Relaxed structures: P-4m2 InGaAs2(112) [zincblende (110)] on P-3m1 Ba3MgNb2O9(01-11)

2 cells of InGaAs2(112) on 2 of Ba3MgNb2O9(01-11), with [1-10] along [2-1-10]; the film is strained by +4.0% and −1.3% in the plane and −0.2% along its normal. The learned potential PET-MAD placed the film on the substrate, for up to three pairs of terminations. DFT then relaxed up to 6 Å on each side of the interface, with the rest of the substrate held and the rest of the film rigid, and the same atoms of each slab alone.

The interface (44 As, 30 Ba, 22 Ga, 22 In, 10 Mg, 20 Nb and 90 O atoms), relaxed in r2SCAN+rVV10:
238
Lattice="5.7618 0 0 0 17.3101 0 0 0 56" pbc="T T F"
O 1.377 1.495 6.722
O 4.388 1.495 6.722
O 1.434 4.282 6.712
O 4.33 4.282 6.72
O 1.501 7.085 6.73
O 4.263 7.087 6.727
Mg 0.001 8.623 6.731
O 1.507 10.15 6.722
O 4.258 10.15 6.722
O 1.449 12.937 6.72
O 4.315 12.937 6.712
O 1.382 15.742 6.727
O 4.382 15.74 6.73
Mg 2.882 17.278 6.731
Nb 0.003 2.79 6.823
Nb 2.883 5.791 6.841
Nb 2.883 11.445 6.823
Nb 0.002 14.446 6.841
Ba 2.883 2.836 8.668
O 0.002 2.853 8.731
O 2.881 5.711 8.71
Ba 0.002 5.759 8.654
Ba 2.881 8.603 8.656
Ba 0.003 11.491 8.668
O 2.883 11.508 8.731
O 0 14.366 8.71
Ba 2.883 14.414 8.654
Ba 0 17.258 8.656
O 0.001 8.642 8.812
O 2.882 17.297 8.812
Nb 5.761 8.548 10.728
Nb 2.88 17.203 10.728
O 1.435 1.417 10.793
O 4.33 1.419 10.791
O 1.397 4.232 10.784
O 4.365 4.232 10.785
Mg 2.88 5.739 10.798
O 1.398 7.24 10.81
O 4.363 7.24 10.809
O 1.449 10.074 10.791
O 4.315 10.072 10.793
O 1.484 12.887 10.785
O 4.278 12.887 10.784
Mg 5.761 14.394 10.798
O 1.482 15.895 10.809
O 4.279 15.895 10.81
Nb 5.761 2.922 10.878
Nb 2.88 11.577 10.878
O 0 2.845 12.769
Ba 2.881 2.86 12.835
Ba 0 5.746 12.836
O 0 8.63 12.835
Ba 2.881 8.63 12.835
Ba 0 11.515 12.835
O 2.881 11.5 12.769
Ba 2.881 14.401 12.836
Ba 0 17.285 12.835
O 2.881 17.285 12.835
O 2.881 5.761 12.901
O 0 14.416 12.901
Nb 2.881 5.677 14.823
Nb 0 14.332 14.823
Nb 2.881 0.052 14.925
O 1.48 1.368 14.863
O 4.282 1.368 14.863
Mg 0 2.865 14.874
O 1.48 4.361 14.885
O 4.282 4.361 14.885
O 1.441 7.192 14.874
O 4.321 7.192 14.874
Nb 0 8.707 14.925
O 1.401 10.023 14.863
O 4.36 10.023 14.863
Mg 2.881 11.52 14.874
O 1.401 13.016 14.885
O 4.36 13.016 14.885
O 1.441 15.847 14.874
O 4.321 15.847 14.874
O 0 8.623 16.846
O 2.881 17.278 16.846
Ba 2.881 2.869 16.913
Ba 0 5.754 16.912
O 2.881 5.754 16.912
Ba 2.881 8.638 16.912
Ba 0 11.524 16.913
O 0 14.409 16.912
Ba 2.881 14.409 16.912
Ba 0 17.293 16.912
O 0 2.884 16.978
O 2.881 11.539 16.978
Nb 0 2.8 18.9
O 1.48 7.146 18.94
O 4.282 7.146 18.94
Nb 2.881 11.455 18.9
O 1.401 15.801 18.94
O 4.36 15.801 18.94
O 1.401 1.484 18.962
O 4.36 1.484 18.962
O 1.441 4.315 18.951
O 4.321 4.315 18.951
Nb 2.881 5.83 19.002
Mg 0 8.643 18.951
O 1.48 10.139 18.962
O 4.282 10.139 18.962
O 1.441 12.97 18.951
O 4.321 12.97 18.951
Nb 0 14.485 19.002
Mg 2.881 17.298 18.951
O 2.874 5.746 20.927
O 0.011 14.395 20.922
O 2.865 0.028 21.05
Ba 2.884 2.845 20.975
O 0.017 2.942 20.989
Ba 0.003 5.77 20.999
Ba 2.892 8.655 20.983
Ba 0.006 11.507 20.981
O 2.865 11.534 20.971
Ba 2.879 14.428 20.98
Ba 0.003 17.298 20.984
O 0.016 8.593 21.096
Mg 2.899 5.744 22.924
O 1.433 1.468 23.016
O 4.34 1.474 22.964
O 1.461 10.069 23.021
O 4.298 10.069 22.962
O 4.278 12.903 22.991
O 4.283 15.916 23.005
Nb 2.887 17.246 23.017
Nb 0.005 2.922 23.125
O 4.362 4.302 23.118
Nb 0.019 8.57 23.083
Nb 2.897 11.57 23.077
O 1.488 12.902 23.056
Mg 5.756 14.402 23.07
O 1.481 15.916 23.073
O 1.434 4.294 23.172
O 1.447 7.216 23.209
O 4.36 7.199 23.153
O 2.958 0.114 24.967
O 5.708 2.79 25.003
Ba 2.908 2.868 25.037
Ba 2.934 8.645 25.018
O 5.68 8.805 24.988
O 2.943 11.464 24.992
Ba 2.919 14.431 24.971
Ba 0 5.751 25.116
Ba 0.013 11.702 25.051
O 5.616 14.408 25.134
Ba 5.757 17.096 25.05
O 3.295 5.647 25.98
In 2.921 5.662 28.007
As 1.642 8.064 28.09
As 1.727 16.649 28.062
As 1.428 3.382 28.17
As 1.475 12.107 28.21
Ga 2.751 1.445 28.831
Ga 2.736 10.088 28.848
In 2.736 14.333 28.805
As 4.519 5.602 30.228
As 4.659 1.51 30.31
Ga 0.287 3.634 30.315
In 0.246 7.788 30.27
As 4.657 10.111 30.314
In 0.257 16.544 30.272
Ga 0.264 12.198 30.368
As 4.65 14.278 30.51
As 1.734 3.639 32.332
In 3.108 1.369 32.442
Ga 3.177 5.701 32.353
In 3.105 9.986 32.444
As 1.746 12.271 32.353
As 1.697 7.745 32.471
Ga 3.122 14.366 32.468
As 1.701 16.429 32.481
As 4.612 5.764 34.407
As 4.612 14.419 34.407
In 0.253 3.517 34.49
Ga 0.266 7.843 34.488
In 0.253 12.172 34.49
Ga 0.266 16.498 34.488
As 4.614 1.269 34.571
As 4.614 9.924 34.571
As 1.731 7.894 36.483
As 1.731 16.549 36.483
Ga 3.146 1.319 36.563
As 1.733 3.399 36.646
In 3.134 5.647 36.566
Ga 3.146 9.974 36.563
As 1.733 12.054 36.646
In 3.134 14.302 36.566
As 4.612 1.37 38.558
Ga 0.266 3.449 38.638
In 0.253 7.778 38.641
As 4.612 10.025 38.558
Ga 0.266 12.104 38.638
In 0.253 16.433 38.641
As 4.614 5.53 38.721
As 4.614 14.185 38.721
As 1.731 3.501 40.633
As 1.731 12.156 40.633
In 3.134 1.253 40.716
Ga 3.146 5.58 40.714
In 3.134 9.909 40.716
Ga 3.146 14.235 40.714
As 1.733 7.661 40.796
As 1.733 16.316 40.796
As 4.612 5.631 42.708
As 4.612 14.286 42.708
In 0.253 3.384 42.791
Ga 0.266 7.71 42.789
In 0.253 12.039 42.791
Ga 0.266 16.365 42.789
As 4.614 1.136 42.871
As 4.614 9.791 42.871
In 3.105 5.54 44.837
As 1.691 7.783 44.81
In 3.105 14.195 44.837
As 1.691 16.438 44.81
Ga 3.142 1.188 44.851
Ga 3.142 9.843 44.851
As 1.722 3.27 44.953
As 1.722 11.925 44.953
As 4.628 1.263 46.856
As 4.628 9.918 46.856
Ga 0.275 3.341 46.991
As 4.621 5.41 46.992
In 0.268 7.657 47.047
Ga 0.275 11.996 46.991
As 4.621 14.065 46.992
In 0.268 16.312 47.047
Ga 2.739 5.463 48.536
Ga 2.739 14.118 48.536
In 2.712 1.195 48.617
In 2.712 9.85 48.617
As 1.44 3.462 49.171
As 1.44 12.117 49.171
As 1.639 7.525 49.316
As 1.639 16.18 49.316

The strained slab of P-4m2 InGaAs2(112) [zincblende (110)] alone (44 As, 22 Ga and 22 In atoms), relaxed in r2SCAN+rVV10:
88
Lattice="5.7618 0 0 0 17.3101 0 0 0 34.56" pbc="T T F"
As 1.681 8.026 6.611
As 1.68 16.68 6.61
As 1.459 3.433 6.76
As 1.458 12.088 6.758
In 2.731 5.693 7.305
In 2.73 14.347 7.304
Ga 2.757 1.435 7.414
Ga 2.758 10.092 7.414
As 4.655 1.488 8.934
Ga 0.305 3.563 8.943
In 0.293 7.88 8.864
As 4.655 10.142 8.934
Ga 0.305 12.219 8.942
In 0.291 16.535 8.863
As 4.648 5.627 9.069
As 4.647 14.281 9.069
As 1.755 3.626 10.971
As 1.755 12.281 10.971
In 3.131 1.354 11.083
Ga 3.167 5.709 11.071
As 1.716 7.766 11.103
In 3.132 10.009 11.083
Ga 3.166 14.364 11.071
As 1.715 16.421 11.102
As 4.637 5.764 13.049
As 4.637 14.419 13.049
In 0.278 3.516 13.132
Ga 0.29 7.843 13.13
In 0.278 12.171 13.132
Ga 0.29 16.498 13.13
As 4.639 1.268 13.213
As 4.639 9.924 13.213
As 1.756 7.894 15.124
As 1.756 16.549 15.124
Ga 3.171 1.318 15.205
In 3.159 5.647 15.207
Ga 3.171 9.973 15.205
In 3.159 14.302 15.207
As 1.758 3.399 15.288
As 1.758 12.054 15.288
As 4.637 1.37 17.199
As 4.637 10.025 17.199
Ga 0.29 3.449 17.28
In 0.278 7.778 17.283
Ga 0.29 12.104 17.28
In 0.278 16.433 17.283
As 4.639 5.53 17.363
As 4.639 14.185 17.363
As 1.756 3.5 19.275
As 1.756 12.155 19.275
In 3.159 1.253 19.358
Ga 3.171 5.579 19.355
As 1.758 7.66 19.438
In 3.159 9.908 19.358
Ga 3.171 14.235 19.355
As 1.758 16.315 19.438
As 4.637 5.631 21.35
As 4.637 14.286 21.35
In 0.278 3.384 21.433
Ga 0.29 7.71 21.431
In 0.278 12.039 21.433
Ga 0.29 16.365 21.431
As 4.639 1.136 21.513
As 4.639 9.791 21.513
Ga 3.167 1.188 23.492
In 3.13 5.539 23.478
As 1.716 7.783 23.452
Ga 3.167 9.843 23.492
In 3.13 14.194 23.478
As 1.716 16.438 23.452
As 1.748 3.27 23.595
As 1.748 11.925 23.595
As 4.653 1.263 25.498
As 4.653 9.918 25.498
Ga 0.299 3.341 25.632
As 4.646 5.41 25.634
Ga 0.299 11.996 25.632
As 4.646 14.065 25.634
In 0.293 7.657 25.689
In 0.293 16.312 25.689
Ga 2.764 5.463 27.178
Ga 2.764 14.117 27.178
In 2.737 1.195 27.259
In 2.737 9.85 27.259
As 1.465 3.462 27.813
As 1.465 12.117 27.813
As 1.665 7.524 27.957
As 1.665 16.18 27.957

The interface (44 As, 30 Ba, 22 Ga, 22 In, 10 Mg, 20 Nb and 90 O atoms), relaxed in r2SCAN+rVV10:
238
Lattice="5.7618 0 0 0 17.3101 0 0 0 56" pbc="T T F"
O 5.761 8.629 6.912
O 2.88 17.284 6.912
O 5.761 2.832 7.048
O 2.88 11.487 7.048
Ba 2.885 2.678 7.088
O 2.881 5.715 7.059
Ba 0.005 5.959 7.081
Ba 2.886 8.606 7.117
Ba 0.004 11.333 7.088
O 0 14.37 7.059
Ba 2.886 14.614 7.081
Ba 0.005 17.261 7.117
O 1.397 1.469 9.039
O 4.365 1.47 9.039
Nb 0.002 2.818 8.974
O 1.425 4.285 9.025
O 4.331 4.281 9.027
Nb 2.883 5.786 9.035
O 1.478 7.128 9.028
O 4.286 7.128 9.028
Mg 0.001 8.635 9.011
O 1.484 10.125 9.039
O 4.278 10.124 9.039
Nb 2.883 11.473 8.974
O 1.45 12.936 9.027
O 4.306 12.94 9.025
Nb 0.002 14.441 9.035
O 1.405 15.783 9.028
O 4.359 15.783 9.028
Mg 2.882 17.29 9.011
O 2.881 5.702 11.005
O 0 14.357 11.005
O 0 2.853 11.089
Ba 2.884 2.869 11.107
Ba 0.002 5.744 11.097
Ba 2.882 8.611 11.089
Ba 0.003 11.524 11.107
O 2.881 11.508 11.089
Ba 2.883 14.399 11.097
Ba 0.001 17.266 11.089
O -0.001 8.639 11.155
O 2.88 17.294 11.155
O 1.441 1.414 13.125
O 4.321 1.414 13.125
O 1.401 4.245 13.115
O 4.36 4.245 13.115
Mg 2.881 5.741 13.125
O 1.401 7.238 13.136
O 4.36 7.238 13.136
Nb 0 8.554 13.074
O 1.441 10.069 13.125
O 4.321 10.069 13.125
O 1.48 12.9 13.115
O 4.282 12.9 13.115
Mg 0 14.396 13.125
O 1.48 15.893 13.136
O 4.282 15.893 13.136
Nb 2.881 17.209 13.074
Nb 0 2.929 13.177
Nb 2.881 11.584 13.177
O 0 2.845 15.098
O 2.881 11.5 15.098
Ba 2.881 2.86 15.163
Ba 0 5.746 15.165
O 2.881 5.761 15.23
O 0 8.63 15.164
Ba 2.881 8.63 15.164
Ba 0 11.515 15.163
O 0 14.416 15.23
Ba 2.881 14.401 15.165
Ba 0 17.285 15.164
O 2.881 17.285 15.164
O 1.48 1.368 17.192
O 4.282 1.368 17.192
Mg 0 2.865 17.203
O 1.48 4.361 17.213
O 4.282 4.361 17.213
Nb 2.881 5.677 17.151
O 1.441 7.192 17.203
O 4.321 7.192 17.203
O 1.401 10.023 17.192
O 4.36 10.023 17.192
Mg 2.881 11.52 17.203
O 1.401 13.016 17.213
O 4.36 13.016 17.213
Nb 0 14.332 17.151
O 1.441 15.847 17.203
O 4.321 15.847 17.203
Nb 2.881 0.052 17.254
Nb 0 8.707 17.254
Ba 2.881 2.869 19.242
Ba 0 5.754 19.241
O 2.881 5.754 19.241
O 0 8.623 19.175
Ba 2.881 8.638 19.241
Ba 0 11.524 19.242
O 0 14.409 19.241
Ba 2.881 14.409 19.241
Ba 0 17.293 19.241
O 2.881 17.278 19.175
O 0 2.884 19.307
O 2.881 11.539 19.307
Nb 0.002 2.808 21.206
Mg 0.012 8.664 21.248
O 4.315 12.982 21.232
O 4.341 15.814 21.205
O 1.405 1.478 21.319
O 4.362 1.484 21.262
O 4.353 4.3 21.297
O 1.499 7.161 21.323
O 4.322 7.158 21.268
O 1.468 10.107 21.291
O 4.292 10.121 21.307
Nb 2.872 11.423 21.27
O 1.398 12.983 21.278
Nb 5.726 14.457 21.297
O 1.379 15.818 21.304
Mg 2.885 17.281 21.262
O 1.44 4.293 21.362
Nb 2.916 5.863 21.365
O 2.994 5.791 23.247
O 2.857 11.59 23.233
Ba 2.829 14.404 23.242
O 5.617 14.46 23.217
Ba 2.912 2.845 23.318
Ba 5.723 17.254 23.266
O 5.675 2.637 23.397
Ba 0.061 5.865 23.4
Ba 5.729 11.513 23.36
Ba 2.949 8.687 23.477
O 3.106 17.232 23.576
O 5.718 8.836 23.719
O 1.486 4.291 25.087
O 4.228 12.821 25.147
O 1.622 1.406 25.227
O 4.479 4.27 25.158
O 1.3 13.079 25.174
Mg 5.532 14.397 25.227
Nb 0.116 3.057 25.289
O 1.599 7.221 25.281
O 1.225 15.87 25.252
Mg 2.966 5.691 25.369
O 1.909 10.225 25.36
Nb 2.558 17.059 25.435
O 4.579 7.195 25.62
Nb 0.185 8.451 25.578
Nb 2.631 11.928 25.58
O 4.098 15.768 25.787
O 5.057 9.871 26.541
O 5.035 1.943 26.566
As 2.73 4.129 27.902
As 2.325 8.58 28.044
In 3.895 15.199 28.036
As 2.591 0.14 28.13
As 3.038 12.602 28.068
Ga 4.13 2.103 28.203
Ga 4.162 10.252 28.15
In 3.771 6.457 28.474
In 1.256 12.779 30.009
As 5.66 15.091 30.041
As 5.667 1.993 30.103
In 1.313 4.23 30.083
As 5.643 10.521 30.09
Ga 1.23 17.212 30.148
Ga 1.32 8.52 30.239
As 5.654 6.473 30.254
Ga 4.19 15.021 32.126
As 2.763 17.102 32.095
In 4.127 2.075 32.205
Ga 4.166 6.357 32.225
As 2.805 8.45 32.176
In 4.124 10.748 32.206
As 2.704 12.979 32.221
As 2.731 4.318 32.285
As 5.63 6.311 34.18
As 5.63 14.966 34.18
As 5.632 2.151 34.343
Ga 1.284 4.231 34.261
In 1.271 8.558 34.263
As 5.632 10.806 34.343
Ga 1.284 12.886 34.261
In 1.271 17.213 34.263
Ga 4.165 2.101 36.336
As 2.75 4.18 36.255
In 4.152 6.427 36.338
Ga 4.165 10.756 36.336
As 2.75 12.835 36.255
In 4.152 15.082 36.338
As 2.751 0.02 36.419
As 2.751 8.675 36.419
As 5.63 2.049 38.33
As 5.63 10.704 38.33
In 1.271 4.296 38.413
Ga 1.284 8.625 38.411
In 1.271 12.951 38.413
Ga 1.284 17.28 38.411
As 5.632 6.544 38.494
As 5.632 15.199 38.494
As 2.75 8.574 40.406
As 2.75 17.229 40.406
In 4.152 2.166 40.489
Ga 4.165 6.495 40.486
In 4.152 10.821 40.489
Ga 4.165 15.15 40.486
As 2.751 4.414 40.569
As 2.751 13.069 40.569
As 5.63 6.443 42.481
As 5.63 15.098 42.481
In 1.271 0.035 42.564
As 5.632 2.283 42.644
Ga 1.284 4.364 42.562
In 1.271 8.69 42.564
As 5.632 10.938 42.644
Ga 1.284 13.019 42.562
Ga 4.16 2.231 44.623
As 2.71 4.291 44.583
In 4.123 6.535 44.609
Ga 4.16 10.886 44.623
As 2.71 12.946 44.583
In 4.123 15.19 44.609
As 2.741 0.149 44.726
As 2.741 8.804 44.726
As 5.647 2.156 46.629
As 5.647 10.811 46.629
Ga 1.293 0.079 46.763
In 1.286 4.417 46.82
As 5.639 6.665 46.765
Ga 1.293 8.734 46.763
In 1.286 13.072 46.82
As 5.639 15.319 46.765
Ga 3.757 6.612 48.309
Ga 3.757 15.267 48.309
In 3.731 2.224 48.389
In 3.731 10.879 48.389
As 2.458 8.612 48.944
As 2.458 17.267 48.944
As 2.658 4.55 49.088
As 2.658 13.205 49.088
